Relaxed structures: R-3m RbLuO2(10-14) on I-42d CuAlS2(110)

3 cells of RbLuO2(10-14) on 2 of CuAlS2(110), with [20-2-1] along [1-10]; the film is strained by +3.4% and −0.8% in the plane and −0.3% along its normal. The learned potential PET-MAD placed the film on the substrate, for up to three pairs of terminations. DFT then relaxed up to 6 Å on each side of the interface, with the rest of the substrate held and the rest of the film rigid, and the same atoms of each slab alone.

The interface (20 Al, 20 Cu, 24 Lu, 48 O, 24 Rb and 40 S atoms), relaxed in r2SCAN+rVV10:
176
Lattice="4.3384 6.0726 0 -8.5 6.0726 0 0 0 51.2" pbc="T T F"
S -7.418 5.329 6.585
S -0.998 5.329 6.585
S -3.199 2.352 6.958
S -5.279 8.424 6.958
Al -1.331 3.421 7.507
Cu -5.635 6.247 7.496
Cu 0.784 6.247 7.496
Al -3.411 9.493 7.507
Cu -1.886 5.835 8.606
Cu -3.966 11.908 8.606
S 0.036 2.184 8.767
Al 2.129 3.019 8.788
S -2.045 8.257 8.767
Al 0.048 9.092 8.788
S -4.165 5.283 8.858
S 2.254 5.283 8.858
Cu -1.04 3.022 10.613
Cu -3.121 9.095 10.613
S -7.402 5.323 10.682
S -0.983 5.323 10.682
Al -5.267 6.083 10.654
Al 1.153 6.083 10.654
S -5.289 8.342 10.653
S 1.13 8.342 10.653
Al 0 0 12.526
Cu -4.25 3.036 12.526
Cu 2.169 3.036 12.526
S -4.214 5.333 12.501
S 2.205 5.333 12.501
Al -2.081 6.073 12.526
S 0.008 2.257 12.55
S -2.073 8.33 12.55
S -3.173 2.297 14.416
Al -1.04 3.036 14.392
S -1.033 5.293 14.367
Cu -5.29 6.073 14.392
Cu 1.129 6.073 14.392
S -5.254 8.37 14.416
Al -3.121 9.109 14.392
S -3.114 11.366 14.367
S 0.036 2.297 16.233
S -2.045 8.37 16.233
Cu 0 0 16.257
Al -4.25 3.036 16.257
Al 2.169 3.036 16.257
S -4.242 5.293 16.282
S 2.177 5.293 16.282
Cu -2.081 6.073 16.257
Cu -1.04 3.036 18.123
S -7.423 5.333 18.148
S -1.004 5.333 18.148
Al -5.29 6.073 18.123
Al 1.129 6.073 18.123
S -5.283 8.33 18.098
S 1.136 8.33 18.098
Cu -3.121 9.109 18.123
S -4.171 5.289 19.919
S -0.029 2.263 20.002
S 2.216 5.34 19.971
Al -8.48 6.073 19.985
Al -2.066 6.101 19.986
S -2.056 8.354 20.029
Cu 2.146 3.027 20.055
Cu 0.143 9.051 20.096
Al -1.21 3.001 21.817
S -7.392 5.309 21.802
S -0.977 5.266 21.797
Cu -5.197 5.988 21.815
S -5.177 8.309 21.867
Al -3.056 9.119 21.925
Cu 1.275 5.959 22.012
S 1.058 8.292 22.079
Al 1.821 3.536 22.839
Cu -2.439 6.197 23.201
Cu 3.98 6.224 23.202
S 0.054 2.361 23.559
S -4.345 5.273 23.745
S -2.125 8.349 23.81
S 2.165 5.325 24.047
Al -4.303 3.086 24.069
O 0.419 8.768 25.708
Rb -1.151 3.988 26.111
Rb -6.806 7.921 26.268
O -6.881 4.96 26.636
Rb -4.016 6.03 26.629
O -1.178 0.939 26.67
Lu 1.025 6.808 26.768
Lu -2.073 8.959 26.755
Lu -4.708 11.032 26.852
O 1.514 4.719 27.041
O -1.27 6.816 27.003
O -4.163 8.778 27.012
O 0.924 6.924 28.889
O -1.902 8.93 28.877
O -4.759 10.924 28.962
Rb -0.611 1.743 29.146
Rb -3.41 3.756 29.094
Lu 1.479 4.675 29.203
Rb -6.329 5.771 29.171
Lu -1.32 6.739 29.169
Lu -4.197 8.749 29.219
O -0.747 4.584 29.465
O -3.568 6.597 29.46
O -6.399 8.615 29.472
O 1.478 4.699 31.416
O -1.355 6.723 31.416
O -4.188 8.748 31.416
Lu -0.76 4.534 31.675
Lu -3.593 6.558 31.675
Rb 1.413 7.567 31.676
Lu -6.427 8.582 31.675
Rb -1.42 9.591 31.676
Rb -4.253 11.615 31.676
O -0.164 2.34 31.937
O -2.997 4.364 31.937
O -5.83 6.388 31.937
O -0.806 4.496 33.905
O -3.639 6.521 33.905
O -6.473 8.545 33.905
Lu -0.211 2.306 34.165
Lu -3.045 4.331 34.165
Rb 1.962 5.34 34.166
Lu -5.878 6.355 34.165
Rb -0.871 7.364 34.166
Rb -3.705 9.388 34.166
O -2.448 2.137 34.426
O -5.282 4.161 34.426
O -8.115 6.186 34.426
O -0.258 2.269 36.394
O -3.091 4.293 36.394
O -5.924 6.318 36.394
Lu -2.496 2.104 36.654
Lu -5.329 4.128 36.654
Rb -0.323 5.137 36.655
Lu -8.163 6.152 36.654
Rb -3.156 7.161 36.655
Rb -5.989 9.185 36.655
O 2.439 5.983 36.915
O -0.395 8.007 36.915
O -3.228 10.031 36.915
O -2.542 2.066 38.883
O -5.375 4.091 38.883
O -8.209 6.115 38.883
Rb 0.226 2.91 39.144
Rb -2.607 4.934 39.144
Lu 2.391 5.949 39.143
Rb -5.441 6.958 39.144
Lu -0.442 7.973 39.143
Lu -3.276 9.997 39.143
O 0.154 5.78 39.405
O -2.679 7.804 39.405
O -5.513 9.828 39.405
O 2.38 5.915 41.388
O -0.454 7.94 41.388
O -3.287 9.964 41.388
Rb -2.092 2.649 41.681
Rb -4.925 4.673 41.681
Lu 0.149 5.786 41.668
Rb -7.759 6.697 41.681
Lu -2.685 7.81 41.668
Lu -5.518 9.834 41.668
O 0.697 3.56 41.87
O -2.136 5.585 41.87
O -4.969 7.609 41.87
O 0.088 5.702 43.877
O -2.745 7.726 43.877
O -5.579 9.75 43.877
Lu 0.614 3.437 43.981
Lu -2.219 5.461 43.981
Lu -5.052 7.485 43.981
O -1.567 3.383 44.269
O -4.401 5.407 44.269
O -7.234 7.431 44.269
Rb 2.803 6.505 44.593
Rb -0.031 8.53 44.593
Rb -2.864 10.554 44.593

The strained slab of R-3m RbLuO2(10-14) alone (24 Lu, 48 O and 24 Rb atoms), relaxed in r2SCAN+rVV10:
96
Lattice="4.3384 6.0726 0 -8.5 6.0726 0 0 0 32" pbc="T T F"
Rb -1.159 3.994 6.918
Rb -3.993 6.018 6.918
Rb -6.826 8.042 6.918
O -1.149 1.014 7.189
O -3.982 3.038 7.189
O -6.815 5.063 7.189
Lu 1.012 7.035 7.479
Lu -1.821 9.059 7.479
Lu -4.654 11.083 7.479
O 1.56 4.805 7.574
O -1.274 6.829 7.574
O -4.107 8.854 7.574
O 0.931 6.921 9.559
O -1.902 8.945 9.559
O -4.736 10.97 9.559
Rb -0.607 1.769 9.765
Rb -3.44 3.793 9.765
Lu 1.491 4.71 9.781
Rb -6.273 5.818 9.765
Lu -1.342 6.734 9.781
Lu -4.176 8.758 9.781
O -0.729 4.597 10.042
O -3.562 6.621 10.042
O -6.395 8.645 10.042
O 1.485 4.718 12.007
O -1.348 6.742 12.007
O -4.182 8.767 12.007
Lu -0.753 4.553 12.267
Lu -3.587 6.577 12.267
Rb 1.42 7.586 12.268
Lu -6.42 8.601 12.267
Rb -1.413 9.61 12.268
Rb -4.247 11.634 12.268
O -0.157 2.359 12.528
O -2.99 4.383 12.528
O -5.824 6.407 12.528
O -0.8 4.515 14.496
O -3.633 6.54 14.496
O -6.466 8.564 14.496
Lu -0.205 2.325 14.756
Lu -3.038 4.35 14.756
Rb 1.969 5.359 14.757
Lu -5.871 6.374 14.756
Rb -0.865 7.383 14.757
Rb -3.698 9.407 14.757
O -2.442 2.156 15.017
O -5.275 4.18 15.017
O -8.108 6.205 15.017
O -0.251 2.288 16.985
O -3.084 4.312 16.985
O -5.918 6.337 16.985
Lu -2.489 2.123 17.245
Lu -5.323 4.147 17.245
Rb -0.316 5.156 17.246
Lu -8.156 6.171 17.245
Rb -3.149 7.18 17.246
Rb -5.983 9.204 17.246
O 2.445 6.002 17.507
O -0.388 8.026 17.507
O -3.221 10.05 17.507
O -2.535 2.085 19.475
O -5.369 4.11 19.475
O -8.202 6.134 19.475
Rb 0.233 2.929 19.735
Rb -2.601 4.953 19.735
Lu 2.398 5.968 19.735
Rb -5.434 6.977 19.735
Lu -0.436 7.992 19.735
Lu -3.269 10.016 19.735
O 0.161 5.799 19.996
O -2.673 7.823 19.996
O -5.506 9.847 19.996
O 2.386 5.934 21.979
O -0.447 7.959 21.979
O -3.281 9.983 21.979
Rb -2.085 2.668 22.272
Rb -4.919 4.692 22.272
Lu 0.155 5.805 22.259
Rb -7.752 6.716 22.272
Lu -2.678 7.829 22.259
Lu -5.511 9.853 22.259
O 0.704 3.579 22.461
O -2.129 5.604 22.461
O -4.963 7.628 22.461
O 0.095 5.721 24.468
O -2.739 7.745 24.468
O -5.572 9.769 24.468
Lu 0.621 3.456 24.573
Lu -2.212 5.48 24.573
Lu -5.046 7.504 24.573
O -1.561 3.402 24.86
O -4.394 5.426 24.86
O -7.227 7.45 24.86
Rb 2.81 6.524 25.184
Rb -0.024 8.549 25.184
Rb -2.857 10.573 25.184
